Relaxed structures: MgCl2 on Bi2Se3

In the stack, the two sheets are strained by up to about 3% to share a cell.

The stack (Bi6Cl8Mg4Se9), relaxed in r2SCAN+rVV10:
27
Lattice="7.198 0 0 -3.599 6.2336 0 0 0 27.1726" pbc="T T F"
Se 7.197 0 7.009
Se 3.598 2.077 7.009
Se -0.001 4.155 7.009
Bi 2.398 0 8.559
Bi 5.997 2.077 8.559
Bi 2.398 4.155 8.559
Se 4.798 0.001 10.504
Se 1.2 2.077 10.504
Se 4.797 4.155 10.505
Bi 3.598 2.078 12.449
Bi -0.001 4.155 12.45
Bi 3.599 6.232 12.448
Se -1.199 2.084 13.994
Se 2.395 4.154 14.001
Se -1.199 6.228 13.998
Cl 2.107 1.215 17.421
Cl 5.706 1.203 17.427
Cl 0.308 4.325 17.412
Cl 3.913 4.326 17.416
Mg 0.313 0.172 18.796
Mg 3.912 0.172 18.796
Mg -1.486 3.289 18.795
Mg 2.112 3.289 18.795
Cl 0.31 2.248 20.178
Cl 3.91 2.248 20.178
Cl -1.488 5.365 20.178
Cl 2.11 5.363 20.178
